Relaxed structures from a DFT study of these cases:
- Si3H8 adsorbed on amorphous SiO2 with 4.1 OH per nm²
- the reaction O-H* + Si3H8 → O-SiH(SiH3)2* + H2 on amorphous SiO2 with 4.1 OH per nm²
- the reaction O-H* + Si3H8 → O-SiH2(SiH3)* + SiH4 on amorphous SiO2 with 4.1 OH per nm²

They can include metastable forms and reference structures, such as a clean host or a free molecule. Learned potentials proposed many of the starting structures, and made any amorphous part.

A slab (H20O60Si32), relaxed in r2SCAN+rVV10 with the first 34 atoms held:
112
Lattice="12.0481 0 0 -0.1842 12.0409 0 0 0 32.5" pbc="T T F"
H 6.495 8.504 6
H 1.397 2.37 6.221
H 5.891 4.253 6.189
H 11.44 11.547 6.236
O 0.269 11.59 6.618
O 0.771 2.226 6.933
O 8.161 3.645 7.092
H 10.634 4.226 7.212
Si 6.606 3.958 7.436
Si 6.571 8.685 7.449
Si 0.771 0.764 7.654
O 7.192 10.182 7.744
H 2.94 4.14 7.884
Si 9.444 3.98 8.027
O 5.941 2.668 8.148
O 7.549 7.546 8.092
O 5.076 8.57 8.086
O 2.237 0.405 8.21
O 6.488 5.182 8.481
O 9.145 0.083 8.704
O 11.695 0.874 8.784
O 9.067 5.368 8.81
O 3.884 10.753 8.875
O 9.703 2.679 8.951
Si 7.654 6.183 8.968
Si 7.948 10.878 9
Si 3.326 0.06 9.346
Si 10.2 1.178 9.301
Si 4.285 9.267 9.312
O 8.806 9.659 9.647
O 2.968 8.441 9.835
O 6.863 11.426 10.101
O 5.329 9.28 10.562
O 2.308 11.819 10.685
Si 3.017 4.294 9.329
O 3.002 5.89 9.461
O 4.469 1.166 9.661
Si 5.367 2.515 9.669
O 4.388 3.751 9.988
O 1.811 3.583 10.15
O 7.321 6.417 10.535
Si 2.846 7.02 10.573
O 6.532 2.617 10.806
O 10.352 1.096 10.902
Si 9.197 9.474 11.216
O 1.403 6.787 11.285
O 11.731 3.284 11.542
O 10.678 10.005 11.515
O 4.134 7.025 11.573
Si 1.299 3.31 11.663
O 9.004 7.959 11.709
Si 7.107 11.489 11.705
O 9.044 3.177 11.779
Si 10.457 2.365 11.914
Si 4.963 8.396 11.908
O 7.963 0.859 12.048
Si 7.609 2.434 12.01
Si 7.658 7.082 11.963
Si 2.013 0.279 12.141
O 8.177 10.359 12.103
O 1.943 1.913 12.219
O 0.341 11.78 12.391
O 6.409 7.995 12.487
O 1.704 4.572 12.637
O 5.863 11.314 12.724
Si 1.182 6.121 12.754
Si 11.415 10.584 12.83
O 3.971 9.247 12.853
O 7.942 6.051 13.168
O 2.777 11.619 13.261
O 10.746 1.833 13.401
O 11.727 6.128 13.377
O 0.207 9.32 13.39
O 7.116 2.77 13.512
O 1.97 7.189 13.71
O 10.367 11.254 13.897
Si 3.379 10.273 13.954
H 3.93 2.225 14.358
H 4.932 5.618 14.416
Si 1.172 8.46 14.376
Si 5.966 11.271 14.375
Si 10.311 0.732 14.502
H 8.041 10.432 14.539
Si 8.248 6.473 14.722
O 9.71 7.203 14.736
O 6.258 0.718 14.944
O 8.769 1.025 14.85
Si 7.373 1.882 14.877
Si 11.196 6.611 14.859
O 2.281 9.511 14.882
O 7.147 10.256 14.855
O 4.581 10.679 14.937
H 7.067 8.375 15.126
H 1.537 4.826 15.41
O 7.127 7.432 15.351
O 0.167 7.751 15.44
H 1.943 1.442 15.46
O 8.345 5.125 15.628
Si 3.205 2.219 15.651
Si 4.509 5.849 15.821
H 0.055 0.813 15.857
O 11.15 0.929 15.866
O 11.063 5.351 15.883
H 9.244 4.955 15.958
H 4.129 7.268 16.023
H 7.479 3.734 16.067
H 11.857 4.85 16.098
O 7.189 2.806 16.165
Si 2.705 4.421 16.25
H 4.008 1.543 16.695
H 5.592 5.457 16.753
H 2.231 4.497 17.661

A slab (H20O60Si32), relaxed in r2SCAN+rVV10 with the first 34 atoms held:
112
Lattice="12.0481 0 0 -0.1842 12.0409 0 0 0 32.5" pbc="T T F"
H 6.495 8.504 6
H 1.397 2.37 6.221
H 5.891 4.253 6.189
H 11.44 11.547 6.236
O 0.269 11.59 6.618
O 0.771 2.226 6.933
O 8.161 3.645 7.092
H 10.634 4.226 7.212
Si 6.606 3.958 7.436
Si 6.571 8.685 7.449
Si 0.771 0.764 7.654
O 7.192 10.182 7.744
H 2.94 4.14 7.884
Si 9.444 3.98 8.027
O 5.941 2.668 8.148
O 7.549 7.546 8.092
O 5.076 8.57 8.086
O 2.237 0.405 8.21
O 6.488 5.182 8.481
O 9.145 0.083 8.704
O 11.695 0.874 8.784
O 9.067 5.368 8.81
O 3.884 10.753 8.875
O 9.703 2.679 8.951
Si 7.654 6.183 8.968
Si 7.948 10.878 9
Si 3.326 0.06 9.346
Si 10.2 1.178 9.301
Si 4.285 9.267 9.312
O 8.806 9.659 9.647
O 2.968 8.441 9.835
O 6.863 11.426 10.101
O 5.329 9.28 10.562
O 2.308 11.819 10.685
Si 3.015 4.294 9.33
O 3.007 5.89 9.461
O 4.471 1.164 9.66
Si 5.366 2.515 9.669
O 4.385 3.747 9.989
O 1.807 3.589 10.152
O 7.321 6.416 10.536
Si 2.849 7.02 10.573
O 6.536 2.619 10.802
O 10.352 1.095 10.903
Si 9.201 9.472 11.214
O 1.407 6.785 11.285
O 10.687 9.993 11.5
O 11.732 3.278 11.555
O 4.136 7.027 11.574
Si 1.3 3.31 11.668
O 9.003 7.958 11.71
Si 7.109 11.489 11.704
O 9.047 3.175 11.786
Si 10.458 2.358 11.922
Si 4.962 8.399 11.91
O 7.963 0.86 12.049
Si 7.61 2.435 12.008
Si 7.656 7.083 11.963
Si 2.015 0.279 12.143
O 8.183 10.361 12.101
O 1.948 1.913 12.215
O 0.342 11.778 12.381
O 6.41 7.999 12.487
O 1.704 4.572 12.641
O 5.866 11.315 12.723
Si 1.185 6.121 12.755
Si 11.425 10.574 12.815
O 3.974 9.25 12.856
O 7.938 6.055 13.171
O 2.781 11.619 13.259
O 10.741 1.819 13.41
O 11.726 6.134 13.371
O 0.22 9.313 13.375
O 7.112 2.772 13.51
O 1.973 7.185 13.713
O 10.356 11.231 13.868
Si 3.379 10.276 13.958
H 3.97 2.294 14.358
H 4.906 5.672 14.413
Si 1.177 8.461 14.374
Si 5.966 11.272 14.373
Si 10.303 0.693 14.486
H 8.033 10.406 14.479
Si 8.244 6.487 14.721
O 9.709 7.209 14.732
O 8.765 1.019 14.844
O 7.153 10.261 14.848
O 6.256 0.719 14.946
Si 7.372 1.881 14.869
Si 11.196 6.62 14.85
O 2.287 9.508 14.884
O 4.585 10.678 14.939
H 7.067 8.394 15.121
O 7.129 7.452 15.35
H 1.975 1.455 15.439
H 1.531 4.846 15.428
O 0.166 7.757 15.435
Si 3.221 2.241 15.638
O 8.341 5.144 15.637
O 11.232 0.753 15.807
Si 4.495 5.882 15.826
O 11.073 5.355 15.876
H 9.242 4.979 15.964
H 7.49 3.741 16.05
H 11.895 4.9 16.097
H 4.128 7.301 16.051
O 7.234 2.804 16.165
Si 2.708 4.435 16.255
H 10.963 1.322 16.53
H 4.049 1.596 16.683
H 5.591 5.479 16.737
H 2.238 4.512 17.668

A slab (H20O60Si32), relaxed in r2SCAN+rVV10 with the first 34 atoms held:
112
Lattice="12.0481 0 0 -0.1842 12.0409 0 0 0 32.5" pbc="T T F"
H 6.495 8.504 6
H 1.397 2.37 6.221
H 5.891 4.253 6.189
H 11.44 11.547 6.236
O 0.269 11.59 6.618
O 0.771 2.226 6.933
O 8.161 3.645 7.092
H 10.634 4.226 7.212
Si 6.606 3.958 7.436
Si 6.571 8.685 7.449
Si 0.771 0.764 7.654
O 7.192 10.182 7.744
H 2.94 4.14 7.884
Si 9.444 3.98 8.027
O 5.941 2.668 8.148
O 7.549 7.546 8.092
O 5.076 8.57 8.086
O 2.237 0.405 8.21
O 6.488 5.182 8.481
O 9.145 0.083 8.704
O 11.695 0.874 8.784
O 9.067 5.368 8.81
O 3.884 10.753 8.875
O 9.703 2.679 8.951
Si 7.654 6.183 8.968
Si 7.948 10.878 9
Si 3.326 0.06 9.346
Si 10.2 1.178 9.301
Si 4.285 9.267 9.312
O 8.806 9.659 9.647
O 2.968 8.441 9.835
O 6.863 11.426 10.101
O 5.329 9.28 10.562
O 2.308 11.819 10.685
Si 3.017 4.293 9.329
O 3.003 5.889 9.462
O 4.47 1.166 9.66
Si 5.367 2.515 9.67
O 4.388 3.75 9.988
O 1.811 3.581 10.148
O 7.32 6.416 10.536
Si 2.847 7.02 10.573
O 6.532 2.619 10.807
O 10.354 1.098 10.902
Si 9.197 9.471 11.215
O 1.405 6.789 11.285
O 11.732 3.286 11.542
O 10.681 9.995 11.509
O 4.134 7.027 11.575
Si 1.3 3.309 11.663
O 9.001 7.957 11.711
Si 7.108 11.491 11.703
O 9.045 3.18 11.778
Si 10.458 2.369 11.912
Si 4.962 8.398 11.91
O 7.968 0.86 12.041
Si 7.612 2.434 12.008
Si 7.656 7.081 11.964
Si 2.011 0.278 12.143
O 8.179 10.36 12.103
O 1.942 1.912 12.217
O 0.336 11.777 12.38
O 6.409 7.996 12.488
O 1.706 4.572 12.633
O 5.864 11.321 12.723
Si 1.185 6.118 12.752
Si 11.423 10.574 12.822
O 3.974 9.249 12.857
O 7.939 6.052 13.171
O 2.772 11.614 13.26
O 10.745 1.836 13.4
O 11.727 6.129 13.371
O 0.221 9.313 13.379
O 7.128 2.761 13.517
O 1.974 7.18 13.713
O 10.362 11.23 13.887
Si 3.377 10.274 13.957
H 3.944 2.22 14.425
H 4.902 5.625 14.413
Si 1.178 8.454 14.374
Si 5.965 11.269 14.372
Si 10.322 0.715 14.476
H 8.022 10.393 14.455
Si 8.246 6.475 14.723
O 9.71 7.203 14.737
O 8.773 0.983 14.829
O 7.149 10.25 14.84
Si 7.391 1.865 14.874
Si 11.197 6.609 14.853
O 2.286 9.503 14.886
O 4.58 10.682 14.938
O 6.266 0.711 14.953
H 7.059 8.375 15.116
H 1.523 4.763 15.393
O 7.129 7.437 15.355
O 0.164 7.754 15.435
O 8.345 5.131 15.635
H 2.072 1.336 15.672
Si 3.274 2.205 15.749
O 11.287 0.953 15.752
Si 4.472 5.853 15.817
H 9.249 4.956 15.949
O 11.067 5.346 15.874
H 4.097 7.274 16.015
H 7.514 3.72 16.06
H 11.856 4.821 16.05
O 7.256 2.783 16.171
Si 2.687 4.406 16.26
H 11.253 0.346 16.491
H 5.561 5.473 16.747
H 4.2 1.682 16.78
H 2.197 4.536 17.661

A slab (H20O60Si32), relaxed in r2SCAN+rVV10 with the first 34 atoms held:
112
Lattice="12.0481 0 0 -0.1842 12.0409 0 0 0 32.5" pbc="T T F"
H 6.495 8.504 6
H 1.397 2.37 6.221
H 5.891 4.253 6.189
H 11.44 11.547 6.236
O 0.269 11.59 6.618
O 0.771 2.226 6.933
O 8.161 3.645 7.092
H 10.634 4.226 7.212
Si 6.606 3.958 7.436
Si 6.571 8.685 7.449
Si 0.771 0.764 7.654
O 7.192 10.182 7.744
H 2.94 4.14 7.884
Si 9.444 3.98 8.027
O 5.941 2.668 8.148
O 7.549 7.546 8.092
O 5.076 8.57 8.086
O 2.237 0.405 8.21
O 6.488 5.182 8.481
O 9.145 0.083 8.704
O 11.695 0.874 8.784
O 9.067 5.368 8.81
O 3.884 10.753 8.875
O 9.703 2.679 8.951
Si 7.654 6.183 8.968
Si 7.948 10.878 9
Si 3.326 0.06 9.346
Si 10.2 1.178 9.301
Si 4.285 9.267 9.312
O 8.806 9.659 9.647
O 2.968 8.441 9.835
O 6.863 11.426 10.101
O 5.329 9.28 10.562
O 2.308 11.819 10.685
Si 3.011 4.294 9.329
O 3.002 5.89 9.462
O 4.472 1.165 9.661
Si 5.366 2.517 9.673
O 4.38 3.747 9.988
O 1.798 3.59 10.145
O 7.318 6.42 10.535
Si 2.85 7.021 10.572
O 6.521 2.63 10.823
O 10.353 1.096 10.901
Si 9.195 9.468 11.214
O 1.411 6.796 11.29
O 10.684 9.987 11.488
O 11.724 3.282 11.553
O 4.137 7.031 11.571
Si 1.292 3.309 11.66
O 8.997 7.956 11.718
Si 7.108 11.489 11.706
O 9.042 3.18 11.781
Si 10.451 2.361 11.917
Si 4.962 8.402 11.912
O 7.966 0.861 12.025
Si 7.609 2.433 12.019
Si 7.652 7.077 11.967
Si 2.008 0.283 12.137
O 8.182 10.36 12.104
O 1.943 1.916 12.206
O 0.333 11.78 12.359
O 6.405 7.992 12.497
O 1.699 4.57 12.633
Si 1.183 6.118 12.75
O 5.87 11.323 12.734
Si 11.442 10.557 12.793
O 3.967 9.255 12.854
O 7.934 6.033 13.162
O 0.258 9.295 13.317
O 2.763 11.628 13.263
O 10.728 1.815 13.402
O 11.72 6.137 13.353
O 7.152 2.738 13.543
O 1.971 7.159 13.736
H 4.358 5.59 13.804
O 10.397 11.19 13.882
Si 3.366 10.283 13.953
Si 1.175 8.454 14.361
Si 5.952 11.271 14.387
Si 10.327 0.67 14.462
H 8.003 10.392 14.536
Si 8.25 6.417 14.723
O 9.699 7.175 14.743
O 8.761 0.867 14.787
H 2.981 2.306 14.839
Si 11.197 6.611 14.839
Si 7.424 1.816 14.883
O 2.275 9.508 14.877
O 7.112 10.231 14.867
O 4.561 10.69 14.938
O 6.244 0.717 14.969
H 7.012 8.271 15.148
Si 4.433 5.184 15.23
O 7.112 7.335 15.385
O 0.132 7.786 15.41
H 1.487 4.053 15.508
H 5.775 4.611 15.477
O 8.407 5.062 15.608
O 11.278 0.937 15.744
Si 2.868 3.51 15.698
H 11.894 4.759 15.949
H 9.322 4.912 15.907
O 11.129 5.338 15.854
H 7.639 3.643 16.094
O 7.418 2.699 16.21
H 4.562 8.249 16.226
H 11.213 0.363 16.508
Si 4.042 6.95 16.708
H 2.574 7.088 16.922
H 2.968 3.104 17.123
H 4.662 6.621 18.016

A slab (H20O60Si32), relaxed in r2SCAN+rVV10 with the first 34 atoms held:
112
Lattice="12.0481 0 0 -0.1842 12.0409 0 0 0 32.5" pbc="T T F"
H 6.495 8.504 6
H 1.397 2.37 6.221
H 5.891 4.253 6.189
H 11.44 11.547 6.236
O 0.269 11.59 6.618
O 0.771 2.226 6.933
O 8.161 3.645 7.092
H 10.634 4.226 7.212
Si 6.606 3.958 7.436
Si 6.571 8.685 7.449
Si 0.771 0.764 7.654
O 7.192 10.182 7.744
H 2.94 4.14 7.884
Si 9.444 3.98 8.027
O 5.941 2.668 8.148
O 7.549 7.546 8.092
O 5.076 8.57 8.086
O 2.237 0.405 8.21
O 6.488 5.182 8.481
O 9.145 0.083 8.704
O 11.695 0.874 8.784
O 9.067 5.368 8.81
O 3.884 10.753 8.875
O 9.703 2.679 8.951
Si 7.654 6.183 8.968
Si 7.948 10.878 9
Si 3.326 0.06 9.346
Si 10.2 1.178 9.301
Si 4.285 9.267 9.312
O 8.806 9.659 9.647
O 2.968 8.441 9.835
O 6.863 11.426 10.101
O 5.329 9.28 10.562
O 2.308 11.819 10.685
Si 3.005 4.291 9.33
O 2.994 5.886 9.472
O 4.472 1.165 9.662
Si 5.364 2.519 9.672
O 4.375 3.746 9.988
O 1.794 3.575 10.143
O 7.318 6.416 10.536
Si 2.845 7.023 10.576
O 6.521 2.644 10.819
O 10.355 1.089 10.901
Si 9.195 9.469 11.215
O 1.4 6.805 11.285
O 10.691 9.973 11.484
O 11.725 3.267 11.573
O 4.129 7.033 11.581
Si 1.291 3.303 11.661
O 8.995 7.957 11.715
Si 7.112 11.494 11.707
O 9.051 3.181 11.779
Si 10.45 2.345 11.926
Si 4.959 8.404 11.912
O 7.97 0.871 12.005
Si 7.615 2.44 12.006
Si 7.649 7.081 11.966
Si 2.009 0.28 12.138
O 8.188 10.369 12.104
O 1.943 1.913 12.222
O 0.334 11.777 12.346
O 6.405 8.001 12.488
O 1.694 4.576 12.618
Si 1.173 6.122 12.742
O 5.878 11.349 12.746
Si 11.461 10.541 12.783
O 3.976 9.266 12.855
O 7.922 6.049 13.174
O 11.709 6.139 13.344
O 0.289 9.288 13.302
O 2.759 11.623 13.266
O 10.708 1.787 13.414
O 7.165 2.745 13.534
H 4.207 2.984 13.573
O 1.971 7.145 13.732
O 10.429 11.168 13.882
Si 3.367 10.281 13.961
H 4.029 5.306 14.269
Si 1.187 8.442 14.36
Si 5.943 11.304 14.4
Si 10.305 0.623 14.463
H 8.008 10.479 14.65
O 8.727 0.806 14.741
Si 4.058 3.897 14.732
Si 8.217 6.485 14.729
O 9.687 7.205 14.737
Si 11.178 6.622 14.825
Si 7.44 1.816 14.865
O 2.292 9.486 14.886
O 7.101 10.271 14.897
O 4.558 10.707 14.945
O 6.22 0.759 14.983
H 0.913 3.365 15.118
H 7.016 8.374 15.126
O 7.091 7.433 15.352
O 0.134 7.777 15.402
H 5.206 3.716 15.653
O 8.328 5.15 15.654
O 11.175 0.763 15.82
O 11.09 5.343 15.834
H 2.213 0.153 15.947
H 11.833 4.727 15.873
H 9.241 4.982 15.943
Si 2.151 3.324 15.963
H 7.66 3.671 16.051
O 7.58 2.703 16.183
H 10.833 1.32 16.522
Si 2.315 1.217 16.971
H 1.928 4.355 17.022
H 3.631 1.126 17.652
H 1.237 1.04 17.975

A slab (H20O60Si32), relaxed in r2SCAN+rVV10 with the first 34 atoms held:
112
Lattice="12.0481 0 0 -0.1842 12.0409 0 0 0 32.5" pbc="T T F"
H 6.495 8.504 6
H 1.397 2.37 6.221
H 5.891 4.253 6.189
H 11.44 11.547 6.236
O 0.269 11.59 6.618
O 0.771 2.226 6.933
O 8.161 3.645 7.092
H 10.634 4.226 7.212
Si 6.606 3.958 7.436
Si 6.571 8.685 7.449
Si 0.771 0.764 7.654
O 7.192 10.182 7.744
H 2.94 4.14 7.884
Si 9.444 3.98 8.027
O 5.941 2.668 8.148
O 7.549 7.546 8.092
O 5.076 8.57 8.086
O 2.237 0.405 8.21
O 6.488 5.182 8.481
O 9.145 0.083 8.704
O 11.695 0.874 8.784
O 9.067 5.368 8.81
O 3.884 10.753 8.875
O 9.703 2.679 8.951
Si 7.654 6.183 8.968
Si 7.948 10.878 9
Si 3.326 0.06 9.346
Si 10.2 1.178 9.301
Si 4.285 9.267 9.312
O 8.806 9.659 9.647
O 2.968 8.441 9.835
O 6.863 11.426 10.101
O 5.329 9.28 10.562
O 2.308 11.819 10.685
Si 3.015 4.293 9.331
O 3.002 5.889 9.464
O 4.471 1.165 9.66
Si 5.367 2.515 9.669
O 4.386 3.748 9.989
O 1.808 3.582 10.151
O 7.32 6.416 10.536
Si 2.847 7.021 10.574
O 6.536 2.618 10.803
O 10.351 1.094 10.903
Si 9.2 9.47 11.213
O 1.404 6.789 11.286
O 10.687 9.99 11.5
O 11.731 3.277 11.553
O 4.134 7.027 11.575
Si 1.3 3.308 11.667
O 9.002 7.957 11.71
Si 7.109 11.489 11.704
O 9.047 3.174 11.788
Si 10.458 2.357 11.922
Si 4.961 8.399 11.91
O 7.964 0.859 12.049
Si 7.61 2.433 12.009
Si 7.655 7.082 11.963
Si 2.014 0.279 12.144
O 8.182 10.36 12.102
O 1.948 1.913 12.22
O 0.341 11.776 12.378
O 6.409 7.998 12.487
O 1.702 4.573 12.636
O 5.865 11.316 12.723
Si 1.182 6.121 12.754
Si 11.426 10.572 12.813
O 3.974 9.251 12.857
O 7.936 6.053 13.171
O 2.778 11.618 13.26
O 10.743 1.817 13.409
O 11.723 6.134 13.37
O 0.223 9.312 13.373
O 7.114 2.768 13.512
O 1.972 7.181 13.716
O 10.357 11.227 13.866
Si 3.378 10.276 13.959
H 3.946 2.24 14.434
H 4.878 5.642 14.407
Si 1.177 8.459 14.375
Si 5.966 11.27 14.373
Si 10.309 0.69 14.484
H 8.027 10.389 14.459
Si 8.24 6.485 14.722
O 9.705 7.209 14.733
O 8.772 1.017 14.844
Si 11.193 6.62 14.85
O 7.152 10.254 14.844
O 6.263 0.715 14.949
Si 7.378 1.877 14.871
O 2.287 9.506 14.886
O 4.583 10.681 14.94
H 7.06 8.389 15.123
O 7.122 7.446 15.349
H 1.508 4.772 15.389
O 0.163 7.758 15.435
O 8.339 5.142 15.637
H 2.059 1.352 15.66
Si 3.262 2.22 15.75
O 11.244 0.745 15.801
Si 4.459 5.868 15.814
O 11.071 5.356 15.877
H 9.24 4.979 15.965
H 4.097 7.291 16.022
H 7.495 3.738 16.051
H 11.891 4.894 16.089
O 7.244 2.8 16.167
Si 2.674 4.422 16.258
H 11.002 1.338 16.513
H 5.552 5.473 16.734
H 4.177 1.695 16.79
H 2.172 4.552 17.656

A slab (H12O60Si29), relaxed in r2SCAN+rVV10 with the first 34 atoms held:
101
Lattice="12.0481 0 0 -0.1842 12.0409 0 0 0 32.5" pbc="T T F"
H 6.495 8.504 6
H 1.397 2.37 6.221
H 5.891 4.253 6.189
H 11.44 11.547 6.236
O 0.269 11.59 6.618
O 0.771 2.226 6.933
O 8.161 3.645 7.092
H 10.634 4.226 7.212
Si 6.606 3.958 7.436
Si 6.571 8.685 7.449
Si 0.771 0.764 7.654
O 7.192 10.182 7.744
H 2.94 4.14 7.884
Si 9.444 3.98 8.027
O 5.941 2.668 8.148
O 7.549 7.546 8.092
O 5.076 8.57 8.086
O 2.237 0.405 8.21
O 6.488 5.182 8.481
O 9.145 0.083 8.704
O 11.695 0.874 8.784
O 9.067 5.368 8.81
O 3.884 10.753 8.875
O 9.703 2.679 8.951
Si 7.654 6.183 8.968
Si 7.948 10.878 9
Si 3.326 0.06 9.346
Si 10.2 1.178 9.301
Si 4.285 9.267 9.312
O 8.806 9.659 9.647
O 2.968 8.441 9.835
O 6.863 11.426 10.101
O 5.329 9.28 10.562
O 2.308 11.819 10.685
Si 3.023 4.287 9.323
O 3.026 5.883 9.444
O 4.471 1.163 9.66
Si 5.363 2.513 9.662
O 4.391 3.748 9.991
O 1.82 3.553 10.127
O 7.339 6.413 10.54
Si 2.858 7.013 10.553
O 6.536 2.619 10.789
O 10.35 1.098 10.903
O 1.402 6.772 11.229
Si 9.172 9.486 11.224
O 11.756 3.269 11.537
O 10.641 10.045 11.522
Si 1.326 3.287 11.649
O 4.131 7.023 11.569
O 9.053 3.2 11.718
O 9.017 7.967 11.698
Si 7.085 11.507 11.707
Si 10.459 2.384 11.891
Si 4.98 8.38 11.913
Si 7.628 2.456 11.969
Si 7.698 7.061 11.977
Si 1.989 0.259 12.139
O 7.958 0.876 12.058
O 8.127 10.353 12.11
O 1.961 1.895 12.221
O 0.301 11.799 12.374
O 6.415 7.94 12.499
O 1.76 4.556 12.591
Si 1.176 6.082 12.68
O 5.821 11.388 12.716
Si 11.383 10.604 12.839
O 4.014 9.229 12.891
O 8.062 6.021 13.148
O 11.711 6.03 13.259
O 2.711 11.556 13.258
O 10.676 1.882 13.401
O 0.16 9.337 13.405
O 7.161 2.836 13.479
O 1.908 7.153 13.677
O 10.332 11.278 13.903
Si 3.332 10.229 13.968
Si 1.081 8.403 14.358
Si 5.876 11.371 14.368
Si 10.297 0.75 14.484
H 7.964 10.544 14.552
Si 8.349 6.448 14.716
Si 7.381 1.917 14.805
O 6.177 0.847 14.914
O 8.74 1.025 14.865
Si 11.429 6.188 14.879
O 8.341 8.054 14.864
H 7.531 8.574 14.941
O 2.243 9.418 14.872
O 7.074 10.422 14.904
O 4.507 10.751 14.94
O 9.864 6.014 15.108
O 0.045 7.628 15.355
O 0.099 4.983 15.707
O 7.277 5.767 15.697
O 11.256 0.881 15.778
H 7.228 4.802 15.766
O 7.333 2.992 16.024
H 0.978 5.154 16.048
H 11.453 1.766 16.092
H 7.412 2.674 16.926

A slab (H18O60Si32), relaxed in r2SCAN+rVV10 with the first 34 atoms held:
110
Lattice="12.0481 0 0 -0.1842 12.0409 0 0 0 32.5" pbc="T T F"
H 6.495 8.504 6
H 1.397 2.37 6.221
H 5.891 4.253 6.189
H 11.44 11.547 6.236
O 0.269 11.59 6.618
O 0.771 2.226 6.933
O 8.161 3.645 7.092
H 10.634 4.226 7.212
Si 6.606 3.958 7.436
Si 6.571 8.685 7.449
Si 0.771 0.764 7.654
O 7.192 10.182 7.744
H 2.94 4.14 7.884
Si 9.444 3.98 8.027
O 5.941 2.668 8.148
O 7.549 7.546 8.092
O 5.076 8.57 8.086
O 2.237 0.405 8.21
O 6.488 5.182 8.481
O 9.145 0.083 8.704
O 11.695 0.874 8.784
O 9.067 5.368 8.81
O 3.884 10.753 8.875
O 9.703 2.679 8.951
Si 7.654 6.183 8.968
Si 7.948 10.878 9
Si 3.326 0.06 9.346
Si 10.2 1.178 9.301
Si 4.285 9.267 9.312
O 8.806 9.659 9.647
O 2.968 8.441 9.835
O 6.863 11.426 10.101
O 5.329 9.28 10.562
O 2.308 11.819 10.685
Si 3.02 4.283 9.323
O 3.021 5.88 9.452
O 4.471 1.163 9.66
Si 5.364 2.513 9.665
O 4.387 3.746 9.992
O 1.813 3.546 10.118
O 7.332 6.411 10.54
Si 2.852 7.015 10.555
O 6.533 2.627 10.794
O 10.35 1.094 10.902
O 1.392 6.783 11.224
Si 9.175 9.491 11.223
O 11.746 3.262 11.531
O 10.648 10.036 11.518
Si 1.314 3.282 11.638
O 4.125 7.028 11.574
O 9.051 3.198 11.725
O 9.017 7.968 11.693
Si 7.087 11.506 11.713
Si 10.454 2.374 11.897
Si 4.974 8.387 11.914
O 7.967 0.875 12.034
Si 7.626 2.451 11.976
Si 7.694 7.074 11.965
Si 1.991 0.262 12.138
O 8.126 10.348 12.106
O 1.96 1.898 12.219
O 0.305 11.795 12.361
O 6.41 7.939 12.503
O 1.737 4.559 12.574
Si 1.164 6.087 12.672
O 5.834 11.401 12.741
Si 11.398 10.595 12.832
O 4.017 9.237 12.894
O 8.058 6.044 13.154
H 4.478 4.692 13.34
O 11.703 6.038 13.265
O 2.711 11.561 13.261
O 10.68 1.87 13.404
O 0.181 9.326 13.388
O 7.16 2.82 13.485
O 1.913 7.145 13.671
O 10.364 11.261 13.907
Si 3.336 10.238 13.973
Si 1.093 8.399 14.356
Si 5.879 11.401 14.397
Si 10.3 0.73 14.482
Si 8.394 6.491 14.695
O 8.727 0.953 14.815
Si 7.411 1.929 14.844
Si 4.332 4.548 14.809
H 7.633 8.694 14.804
Si 11.443 6.183 14.89
O 8.385 8.085 14.877
O 2.253 9.413 14.873
O 7.069 10.431 14.935
O 4.507 10.762 14.943
H 7.964 10.786 14.889
O 6.192 0.867 14.955
O 9.871 6.02 15.133
H 4.53 3.134 15.209
H 2.949 4.936 15.206
O 0.054 7.628 15.353
H 5.425 7.401 15.536
O 0.077 4.964 15.714
O 7.339 5.702 15.656
O 11.233 0.856 15.792
H 1.026 4.989 15.861
H 7.554 3.87 15.953
Si 5.729 6.01 15.991
O 7.479 2.915 16.107
H 11.272 1.703 16.241
Si 5.369 5.842 18.296
H 3.937 6.144 18.555
H 5.664 4.461 18.753
H 6.216 6.804 19.044
